Relaxed point defects in TaPd9In2 (P4/mmm)

Each is one defect in a periodic cell, named by the atoms that it adds and removes. Nearby atoms may have rearranged, and its site needn't be the most stable one. Unless it was free, the lattice is the bulk crystal's, which may come from another functional.

One Pd vacancy (In16Pd71Ta8), relaxed in r2SCAN:
95
Lattice="7.9257 7.9257 0 -7.9257 7.9257 0 0 0 12.0084" pbc="T T T"
Ta 0 0.001 0
Pd -1.973 1.981 0
Pd 1.973 1.981 0
Ta -3.962 3.965 0
Ta 0 3.961 0
Ta 3.962 3.965 0
Pd -5.944 5.947 0
Pd -1.982 5.941 0
Pd 1.982 5.941 0
Pd 5.944 5.947 0
Ta -3.964 7.924 0
Ta 0 7.919 0
Ta 3.964 7.924 0
Pd -1.974 9.907 0
Pd 1.974 9.907 0
Ta 0 11.895 0
Pd 0 1.981 1.904
Pd -1.979 3.962 1.893
Pd 1.979 3.962 1.893
Pd -3.963 5.944 1.892
Pd 0 5.936 1.894
Pd 3.963 5.944 1.892
Pd -5.946 7.927 1.893
Pd -1.98 7.922 1.891
Pd 1.98 7.922 1.891
Pd 5.946 7.927 1.893
Pd -3.96 9.907 1.879
Pd 0 9.907 1.892
Pd 3.96 9.907 1.879
Pd -1.98 11.892 1.891
Pd 1.98 11.892 1.891
Pd 0 13.878 1.894
Pd -5.94 9.907 3.944
Pd -1.983 9.907 3.948
Pd 1.983 9.907 3.948
Pd 5.94 9.907 3.944
Pd -1.972 5.924 3.951
Pd 1.972 5.924 3.951
Pd -5.953 5.964 3.951
Pd 5.953 5.964 3.951
In -3.954 7.92 4.028
In 0 7.919 4.027
In 3.954 7.92 4.028
In -3.954 11.894 4.028
In 0 11.895 4.027
In 3.954 11.894 4.028
In 0 0.061 4.078
In 0 3.902 4.078
Pd -1.959 3.924 6.004
Pd 1.959 3.924 6.004
Pd -3.963 5.944 6.004
Pd 0 5.923 6.004
Pd 3.963 5.944 6.004
Pd -1.976 7.921 6.004
Pd 1.976 7.921 6.004
Pd -5.967 7.964 6.004
Pd 5.967 7.964 6.004
Pd -3.969 9.907 6.004
Pd 0 9.907 6.004
Pd 3.969 9.907 6.004
Pd -1.976 11.894 6.004
Pd 1.976 11.894 6.004
Pd 0 13.891 6.004
In 0 0.061 7.93
In 0 3.902 7.93
In -3.954 7.92 7.98
In 0 7.919 7.981
In 3.954 7.92 7.98
In -3.954 11.894 7.98
In 0 11.895 7.981
In 3.954 11.894 7.98
Pd -1.972 5.924 8.057
Pd 1.972 5.924 8.057
Pd -5.953 5.964 8.057
Pd 5.953 5.964 8.057
Pd -5.94 9.907 8.064
Pd -1.983 9.907 8.06
Pd 1.983 9.907 8.06
Pd 5.94 9.907 8.064
Pd 0 1.981 10.104
Pd -1.979 3.962 10.115
Pd 1.979 3.962 10.115
Pd -3.963 5.944 10.116
Pd 0 5.936 10.115
Pd 3.963 5.944 10.116
Pd -5.946 7.927 10.115
Pd -1.98 7.922 10.117
Pd 1.98 7.922 10.117
Pd 5.946 7.927 10.115
Pd -3.96 9.907 10.129
Pd 0 9.907 10.117
Pd 3.96 9.907 10.129
Pd -1.98 11.892 10.117
Pd 1.98 11.892 10.117
Pd 0 13.878 10.115

One interstitial C atom (CIn10Pd45Ta5), relaxed in r2SCAN with the lattice free:
61
Lattice="7.963 -3.9815 0 3.9815 7.963 0 0 0 11.9843" pbc="T T T"
Pd 3.992 -1.995 1.867
Pd 7.968 -1.992 1.882
Pd 1.996 0.004 1.882
Pd 5.974 0.001 1.858
Pd 3.981 1.995 1.882
Pd 7.957 1.998 1.867
Pd 1.99 3.98 1.882
Pd 5.98 3.991 1.867
Pd 9.95 3.975 1.867
Pd 3.983 5.973 1.858
Pd 5.995 -2.012 3.935
Pd 1.993 1.992 3.927
Pd 5.953 2.015 3.935
Pd 9.933 1.971 3.935
Pd 5.997 5.995 3.935
In 4.049 -0.046 3.955
In 7.9 0.049 3.955
In 11.899 3.917 3.955
In 4.031 4.048 3.955
In 7.965 3.983 4.003
Pd 3.997 -1.988 5.986
Pd 7.933 -1.994 5.986
Pd 1.997 -0.031 5.986
Pd 5.974 0.001 5.986
Pd 9.951 0.034 5.986
C 1.993 1.992 5.986
Pd 4.016 1.996 5.986
Pd 7.952 1.991 5.986
Pd 5.973 3.996 5.986
Pd 9.957 3.97 5.986
Pd 3.983 5.974 5.986
Pd 5.995 -2.012 8.037
In 4.049 -0.046 8.017
In 7.9 0.049 8.017
Pd 1.993 1.992 8.045
Pd 5.953 2.015 8.037
Pd 9.933 1.971 8.037
In 11.899 3.918 8.017
In 4.031 4.048 8.017
In 7.965 3.983 7.969
Pd 5.997 5.995 8.037
Pd 3.992 -1.995 10.105
Pd 7.968 -1.992 10.09
Pd 1.996 0.004 10.09
Pd 5.974 0.001 10.114
Pd 3.981 1.995 10.09
Pd 7.957 1.998 10.105
Pd 1.99 3.98 10.09
Pd 5.98 3.991 10.105
Pd 9.95 3.975 10.105
Pd 3.983 5.974 10.114
Ta 7.965 -3.973 11.978
Pd 5.985 -1.996 11.978
Ta 3.976 0.001 11.978
Ta 7.972 0.001 11.978
Pd 1.993 1.992 11.978
Pd 5.963 1.998 11.978
Pd 9.949 1.981 11.978
Ta 3.983 3.976 11.978
Ta 7.965 3.983 11.978
Pd 5.981 5.985 11.978
